Relaxed structures: R-3m Bi4Se3(0001) on P42/mnm SnO2(101)

7 cells of Bi4Se3(0001) on 4 of SnO2(101), with [10-10] along [1-1-1]; the film is strained by +2.7% and −4.3% in the plane and +1.8% along its normal. The learned potential PET-MAD placed the film on the substrate, for up to three pairs of terminations. DFT then relaxed up to 6 Å on each side of the interface, with the rest of the substrate held and the rest of the film rigid, and the same atoms of each slab alone.

The interface (28 Bi, 112 O, 21 Se and 56 Sn atoms), relaxed in r2SCAN+rVV10:
217
Lattice="4.7519 5.7317 0 -9.5039 11.4633 0 0 0 44.8" pbc="T T F"
O 1.494 3.852 6.843
O -3.876 6.72 6.845
O 0.876 6.72 6.845
O -3.257 9.583 6.843
O 1.494 9.583 6.843
O -8.627 12.452 6.845
O -3.876 12.452 6.845
O -3.257 15.315 6.843
Sn 0.182 5.092 7.717
Sn -2.557 7.959 7.717
Sn 2.195 7.959 7.717
Sn -4.57 10.824 7.717
Sn 0.182 10.824 7.717
Sn -7.309 13.69 7.717
Sn -2.557 13.69 7.717
Sn -4.57 16.555 7.717
O -0.911 3.379 8.418
O -1.466 6.245 8.415
O 3.286 6.245 8.415
O -5.663 9.11 8.418
O -0.911 9.11 8.418
O -6.218 11.977 8.415
O -1.466 11.977 8.415
O -5.663 14.842 8.418
O 1.455 2.027 9.598
O -3.832 4.892 9.6
O 0.92 4.892 9.6
O -3.297 7.759 9.598
O 1.455 7.759 9.598
O -8.584 10.623 9.6
O -3.832 10.623 9.6
O -3.297 13.49 9.598
Sn -0.032 3.222 10.325
Sn -2.345 6.088 10.324
Sn 2.407 6.088 10.324
Sn -4.784 8.953 10.325
Sn -0.032 8.953 10.325
Sn -7.097 11.82 10.324
Sn -2.345 11.82 10.324
Sn -4.784 14.685 10.325
O -0.927 1.568 11.145
O -1.452 4.433 11.143
O 3.3 4.433 11.143
O -5.679 7.3 11.145
O -0.927 7.299 11.145
O -6.204 10.165 11.143
O -1.452 10.165 11.143
O -5.679 13.031 11.145
O 0.924 3.098 12.172
O -3.3 5.964 12.172
O 1.452 5.964 12.172
O -3.828 8.829 12.172
O 0.923 8.829 12.172
O -8.052 11.695 12.172
O -3.3 11.695 12.172
O -3.828 14.561 12.172
Sn 0 1.436 12.985
Sn -2.376 4.302 12.985
Sn 2.376 4.302 12.985
Sn -4.752 7.168 12.985
Sn 0 7.168 12.985
Sn -7.128 10.034 12.985
Sn -2.376 10.034 12.985
Sn -4.752 12.899 12.985
O -1.452 2.64 13.797
O -0.923 5.506 13.797
O 3.828 5.506 13.797
O -6.204 8.372 13.797
O -1.452 8.372 13.797
O -5.676 11.238 13.797
O -0.923 11.238 13.797
O -6.204 14.104 13.797
O 0.924 1.306 14.829
O -3.3 4.172 14.829
O 1.452 4.172 14.829
O -3.828 7.037 14.829
O 0.923 7.037 14.829
O -8.052 9.903 14.829
O -3.3 9.903 14.829
O -3.828 12.769 14.829
Sn 0 5.376 15.642
Sn -2.376 8.242 15.642
Sn 2.376 8.242 15.642
Sn -4.752 11.107 15.642
Sn 0 11.107 15.642
Sn -7.128 13.973 15.642
Sn -2.376 13.973 15.642
Sn -4.752 16.839 15.642
O -0.924 3.714 16.454
O -1.452 6.58 16.454
O 3.3 6.58 16.454
O -5.675 9.446 16.454
O -0.923 9.446 16.454
O -6.204 12.312 16.454
O -1.452 12.312 16.454
O -5.676 15.178 16.454
O 1.452 2.38 17.486
O -3.828 5.246 17.486
O 0.923 5.246 17.486
O -3.3 8.111 17.486
O 1.452 8.111 17.486
O -8.58 10.977 17.486
O -3.828 10.977 17.486
O -3.299 13.843 17.486
Sn 0 3.584 18.299
Sn -2.376 6.45 18.299
Sn 2.376 6.45 18.299
Sn -4.752 9.316 18.299
Sn 0 9.316 18.299
Sn -7.128 12.181 18.299
Sn -2.376 12.181 18.299
Sn -4.752 15.047 18.299
O -0.923 1.922 19.111
O -1.452 4.788 19.111
O 3.299 4.788 19.111
O -5.676 7.654 19.111
O -0.924 7.654 19.111
O -6.204 10.52 19.111
O -1.452 10.52 19.111
O -5.675 13.386 19.111
O 0.935 3.446 20.129
O -3.293 6.338 20.15
O 1.447 6.312 20.139
O -3.834 9.19 20.149
O 0.933 9.195 20.144
O -8.049 12.042 20.138
O -3.3 12.052 20.142
O -3.834 14.916 20.145
Sn 0.033 1.789 20.933
Sn 2.35 4.645 20.949
Sn -2.385 4.686 20.956
Sn -4.736 7.534 20.964
Sn 0.035 7.528 20.953
Sn -7.146 10.379 20.951
Sn -2.401 10.393 20.954
Sn -4.738 13.252 20.959
O -1.417 3.019 21.686
O 3.793 5.88 21.698
O -6.214 8.717 21.732
O -1.433 8.731 21.715
O -5.674 11.572 21.709
O -0.926 11.591 21.714
O -6.197 14.46 21.743
O -0.917 5.884 21.76
O 0.908 1.63 22.822
O -3.274 4.521 22.849
O 1.466 4.511 22.842
O 0.948 7.41 22.849
O -8.069 10.25 22.835
O -3.838 13.09 22.835
O -3.829 7.369 22.868
O -3.272 10.228 22.862
Sn -2.208 2.822 23.523
Sn 4.612 5.67 23.524
Sn -0.075 5.692 23.625
Sn -7.038 8.529 23.597
Sn -2.215 8.52 23.57
Sn -4.88 11.374 23.575
Sn -0.137 11.391 23.568
Sn -7.021 14.258 23.606
O 3.344 6.966 24.447
O -5.689 9.763 24.444
O -6.182 12.648 24.436
O -0.919 4.062 24.457
O -1.423 6.937 24.515
O -0.884 9.78 24.473
O -1.489 12.63 24.456
O -5.709 15.58 24.478
Bi 1.835 6.102 26.414
Bi -3.901 14.954 26.401
Bi 1.368 2.236 26.529
Bi -2.182 4.68 26.761
Bi -4.635 11.05 26.834
Bi -5.316 6.925 26.933
Bi -1.485 8.599 26.97
Bi 4.493 5.823 27.879
Bi -5.687 13.423 28.288
Bi 0.311 4.311 28.393
Bi 1.145 8.284 28.378
Bi -6.376 9.251 28.471
Bi -2.26 10.922 28.704
Bi -2.949 6.754 28.845
Se -1.228 2.483 31.169
Se 2.852 4.145 31.167
Se -0.534 6.58 31.178
Se -3.953 9.049 31.175
Se 0.127 10.657 31.188
Se -7.335 11.519 31.156
Se -3.271 13.152 31.172
Bi 1.237 2.265 32.703
Bi -2.158 4.721 32.703
Bi 1.915 6.359 32.703
Bi -5.552 7.177 32.703
Bi -1.479 8.815 32.703
Bi -4.873 11.271 32.703
Bi -4.194 15.366 32.703
Se 0.3 4.512 34.535
Se 4.373 6.149 34.535
Se -3.095 6.968 34.535
Se 0.978 8.606 34.535
Se -6.489 9.425 34.535
Se -2.416 11.062 34.535
Se -5.81 13.519 34.535
Bi -1.32 2.667 36.45
Bi 2.753 4.305 36.45
Bi -0.641 6.761 36.45
Bi -4.035 9.218 36.45
Bi 0.038 10.855 36.45
Bi -7.43 11.674 36.45
Bi -3.357 13.312 36.45
Se 1.149 2.435 37.929
Se -2.245 4.892 37.929
Se 1.828 6.529 37.929
Se -5.64 7.348 37.929
Se -1.567 8.986 37.929
Se -4.961 11.442 37.929
Se -4.282 15.536 37.929

The strained slab of R-3m Bi4Se3(0001) alone (28 Bi and 21 Se atoms), relaxed in r2SCAN+rVV10:
49
Lattice="4.7519 5.7317 0 -9.5039 11.4633 0 0 0 25.6" pbc="T T F"
Bi 1.407 2.083 7.269
Bi -1.988 4.54 7.268
Bi 2.085 6.177 7.269
Bi -5.382 6.996 7.269
Bi -1.309 8.634 7.269
Bi -4.703 11.09 7.269
Bi -4.024 15.184 7.269
Bi 0.476 4.316 8.997
Bi 4.549 5.954 8.998
Bi -2.918 6.773 8.997
Bi 1.155 8.411 8.997
Bi -6.312 9.229 8.998
Bi -2.239 10.867 8.998
Bi -5.633 13.323 8.998
Se -1.2 2.519 11.618
Se 2.873 4.157 11.618
Se -0.521 6.613 11.618
Se -3.915 9.07 11.618
Se 0.158 10.707 11.618
Se -7.31 11.526 11.618
Se -3.237 13.164 11.618
Bi 1.266 2.291 13.15
Bi -2.129 4.747 13.15
Bi 1.944 6.385 13.15
Bi -5.523 7.203 13.15
Bi -1.45 8.841 13.15
Bi -4.844 11.297 13.15
Bi -4.165 15.391 13.15
Se -0.35 0.444 14.982
Se 0.328 4.538 14.982
Se -3.066 6.994 14.982
Se 1.007 8.632 14.982
Se -6.46 9.451 14.982
Se -2.387 11.088 14.982
Se -5.781 13.545 14.982
Bi -1.291 2.693 16.897
Bi 2.782 4.331 16.897
Bi -0.612 6.787 16.897
Bi -4.006 9.244 16.897
Bi 0.067 10.881 16.897
Bi -7.401 11.7 16.897
Bi -3.328 13.338 16.897
Se 1.178 2.461 18.377
Se -2.217 4.918 18.377
Se 1.857 6.555 18.377
Se -5.611 7.374 18.377
Se -1.538 9.012 18.377
Se -4.932 11.468 18.377
Se -4.253 15.562 18.377

The interface (28 Bi, 112 O, 21 Se and 56 Sn atoms), relaxed in r2SCAN+rVV10:
217
Lattice="4.7519 5.7317 0 -9.5039 11.4633 0 0 0 44.8" pbc="T T F"
O 1.494 3.852 6.819
O -3.876 6.72 6.821
O 0.876 6.72 6.821
O -3.257 9.583 6.819
O 1.494 9.583 6.819
O -8.627 12.452 6.821
O -3.876 12.452 6.821
O -3.257 15.315 6.819
Sn 0.182 5.092 7.694
Sn -2.557 7.959 7.693
Sn 2.195 7.959 7.693
Sn -4.57 10.824 7.694
Sn 0.182 10.824 7.694
Sn -7.309 13.69 7.693
Sn -2.557 13.69 7.693
Sn -4.57 16.555 7.694
O -0.911 3.379 8.394
O -1.466 6.245 8.392
O 3.286 6.245 8.392
O -5.663 9.11 8.394
O -0.911 9.11 8.394
O -6.218 11.977 8.392
O -1.466 11.977 8.392
O -5.663 14.842 8.394
O 1.455 2.027 9.574
O -3.832 4.892 9.576
O 0.92 4.892 9.576
O -3.297 7.759 9.574
O 1.455 7.759 9.574
O -8.584 10.623 9.576
O -3.832 10.623 9.576
O -3.297 13.49 9.574
Sn -0.032 3.222 10.301
Sn -2.345 6.088 10.3
Sn 2.407 6.088 10.3
Sn -4.784 8.953 10.301
Sn -0.032 8.953 10.301
Sn -7.097 11.82 10.3
Sn -2.345 11.82 10.3
Sn -4.784 14.685 10.301
O -0.927 1.568 11.121
O -1.452 4.433 11.119
O 3.3 4.433 11.119
O -5.679 7.3 11.121
O -0.927 7.299 11.121
O -6.204 10.165 11.119
O -1.452 10.165 11.119
O -5.679 13.031 11.121
O 0.924 3.098 12.149
O -3.3 5.964 12.149
O 1.452 5.964 12.149
O -3.828 8.829 12.149
O 0.923 8.829 12.149
O -8.052 11.695 12.149
O -3.3 11.695 12.149
O -3.828 14.561 12.149
Sn 0 1.436 12.961
Sn -2.376 4.302 12.961
Sn 2.376 4.302 12.961
Sn -4.752 7.168 12.961
Sn 0 7.168 12.961
Sn -7.128 10.034 12.961
Sn -2.376 10.034 12.961
Sn -4.752 12.899 12.961
O -1.452 2.64 13.773
O -0.923 5.506 13.773
O 3.828 5.506 13.773
O -6.204 8.372 13.773
O -1.452 8.372 13.773
O -5.676 11.238 13.773
O -0.923 11.238 13.773
O -6.204 14.104 13.773
O 0.924 1.306 14.806
O -3.3 4.172 14.806
O 1.452 4.172 14.806
O -3.828 7.037 14.806
O 0.923 7.037 14.806
O -8.052 9.903 14.806
O -3.3 9.903 14.806
O -3.828 12.769 14.806
Sn 0 5.376 15.618
Sn -2.376 8.242 15.618
Sn 2.376 8.242 15.618
Sn -4.752 11.107 15.618
Sn 0 11.107 15.618
Sn -7.128 13.973 15.618
Sn -2.376 13.973 15.618
Sn -4.752 16.839 15.618
O -0.924 3.714 16.43
O -1.452 6.58 16.43
O 3.3 6.58 16.43
O -5.675 9.446 16.43
O -0.923 9.446 16.43
O -6.204 12.312 16.43
O -1.452 12.312 16.43
O -5.676 15.178 16.43
O 1.452 2.38 17.463
O -3.828 5.246 17.463
O 0.923 5.246 17.463
O -3.3 8.111 17.463
O 1.452 8.111 17.463
O -8.58 10.977 17.463
O -3.828 10.977 17.463
O -3.299 13.843 17.463
Sn 0 3.584 18.275
Sn -2.376 6.45 18.275
Sn 2.376 6.45 18.275
Sn -4.752 9.316 18.275
Sn 0 9.316 18.275
Sn -7.128 12.181 18.275
Sn -2.376 12.181 18.275
Sn -4.752 15.047 18.275
O -0.923 1.922 19.087
O -1.452 4.788 19.087
O 3.299 4.788 19.087
O -5.676 7.654 19.087
O -0.924 7.654 19.087
O -6.204 10.52 19.087
O -1.452 10.52 19.087
O -5.675 13.386 19.087
O 0.914 3.45 20.12
O -3.292 6.324 20.117
O 1.453 6.318 20.118
O -3.826 9.2 20.123
O 0.931 9.188 20.114
O -8.053 12.048 20.12
O -3.296 12.069 20.129
O -3.84 14.921 20.129
Sn 0.015 1.78 20.931
Sn -2.392 4.658 20.924
Sn 2.341 4.652 20.932
Sn -4.71 7.535 20.924
Sn 0.036 7.532 20.926
Sn -7.159 10.39 20.932
Sn -2.4 10.41 20.935
Sn -4.742 13.263 20.942
O -1.446 2.992 21.682
O 3.816 5.84 21.689
O -0.933 5.879 21.675
O -6.204 8.716 21.665
O -1.444 8.737 21.661
O -5.661 11.569 21.667
O -0.899 11.595 21.661
O -6.24 14.439 21.683
O 0.872 1.634 22.827
O -3.249 4.524 22.82
O 1.412 4.511 22.829
O -3.811 7.397 22.84
O 0.926 7.374 22.832
O -8.043 10.221 22.846
O -3.264 10.259 22.864
O -3.86 13.109 22.862
Sn -0.178 5.675 23.538
Sn -6.955 8.51 23.528
Sn -2.174 8.565 23.537
Sn -0.104 11.409 23.516
Sn -2.212 2.789 23.55
Sn 4.588 5.634 23.564
Sn -4.935 11.401 23.553
Sn -7.051 14.256 23.553
O -0.953 4.087 24.445
O 3.323 6.928 24.438
O -1.435 6.965 24.434
O -5.644 9.761 24.406
O -0.764 9.755 24.353
O -6.334 12.601 24.351
O -1.481 12.599 24.37
O -5.723 15.483 24.392
Se 0.964 3.252 26.643
Se 1.347 7.377 26.68
Se -2.795 5.718 26.75
Se -4.432 16.465 26.769
Se -2.089 9.845 26.859
Se -5.1 12.292 26.877
Se -5.938 8.254 26.952
Bi 2.443 5.157 28.144
Bi -1.736 3.493 28.172
Bi -1.076 7.586 28.19
Bi -7.687 12.593 28.246
Bi -0.344 11.708 28.346
Bi -4.372 10.112 28.443
Bi -3.616 14.221 28.371
Se -0.691 1.324 30.122
Se -0.025 5.336 30.072
Se 0.706 9.404 30.102
Se -3.437 7.771 30.233
Se -6.146 14.47 30.208
Se -6.861 10.339 30.3
Se -2.752 11.977 30.285
Bi 0.9 3.174 32.052
Bi -2.494 5.63 32.052
Bi 1.579 7.267 32.052
Bi -5.888 8.086 32.052
Bi -1.815 9.724 32.052
Bi -5.209 12.18 32.052
Bi -4.53 16.274 32.052
Se -1.554 3.378 33.567
Se 2.519 5.016 33.567
Se -0.875 7.472 33.567
Se -4.269 9.929 33.567
Se -0.196 11.566 33.567
Se -7.664 12.385 33.567
Se -3.591 14.023 33.567
Bi -0.573 1.073 36.209
Bi 0.106 5.167 36.209
Bi -3.289 7.623 36.209
Bi 0.784 9.261 36.209
Bi -6.683 10.08 36.209
Bi -2.61 11.718 36.209
Bi -6.004 14.174 36.209
Bi 1.044 2.924 37.98
Bi -2.35 5.381 37.98
Bi 1.723 7.018 37.98
Bi -5.744 7.837 37.98
Bi -1.671 9.475 37.98
Bi -5.065 11.931 37.98
Bi -4.387 16.025 37.98

The strained slab of R-3m Bi4Se3(0001) alone (28 Bi and 21 Se atoms), relaxed in r2SCAN+rVV10:
49
Lattice="4.7519 5.7317 0 -9.5039 11.4633 0 0 0 25.6" pbc="T T F"
Se 0.8 3.299 7.202
Se -2.594 5.757 7.203
Se 1.48 7.394 7.203
Se -5.987 8.213 7.202
Se -1.914 9.85 7.202
Se -5.309 12.307 7.203
Se -4.631 16.401 7.203
Bi -1.68 3.545 8.691
Bi 2.392 5.181 8.691
Bi -1.001 7.639 8.69
Bi -4.395 10.096 8.69
Bi -0.323 11.734 8.69
Bi -7.79 12.551 8.69
Bi -3.716 14.189 8.69
Se -0.722 1.288 10.596
Se -0.043 5.383 10.596
Se -3.437 7.839 10.596
Se 0.636 9.477 10.596
Se -6.831 10.295 10.596
Se -2.758 11.933 10.596
Se -6.152 14.389 10.596
Bi 0.883 3.165 12.453
Bi -2.511 5.621 12.453
Bi 1.562 7.259 12.453
Bi -5.906 8.078 12.453
Bi -1.832 9.715 12.453
Bi -5.227 12.172 12.453
Bi -4.548 16.266 12.453
Se -1.571 3.369 13.967
Se 2.502 5.007 13.967
Se -0.893 7.463 13.967
Se -4.287 9.92 13.967
Se -0.214 11.557 13.967
Se -7.681 12.376 13.967
Se -3.608 14.014 13.967
Bi -0.591 1.064 16.61
Bi 0.088 5.158 16.61
Bi -3.306 7.615 16.61
Bi 0.767 9.252 16.61
Bi -6.7 10.071 16.61
Bi -2.627 11.709 16.61
Bi -6.021 14.165 16.61
Bi 1.027 2.916 18.38
Bi -2.367 5.372 18.38
Bi 1.706 7.009 18.38
Bi -5.762 7.828 18.38
Bi -1.688 9.466 18.38
Bi -5.083 11.922 18.38
Bi -4.404 16.016 18.38
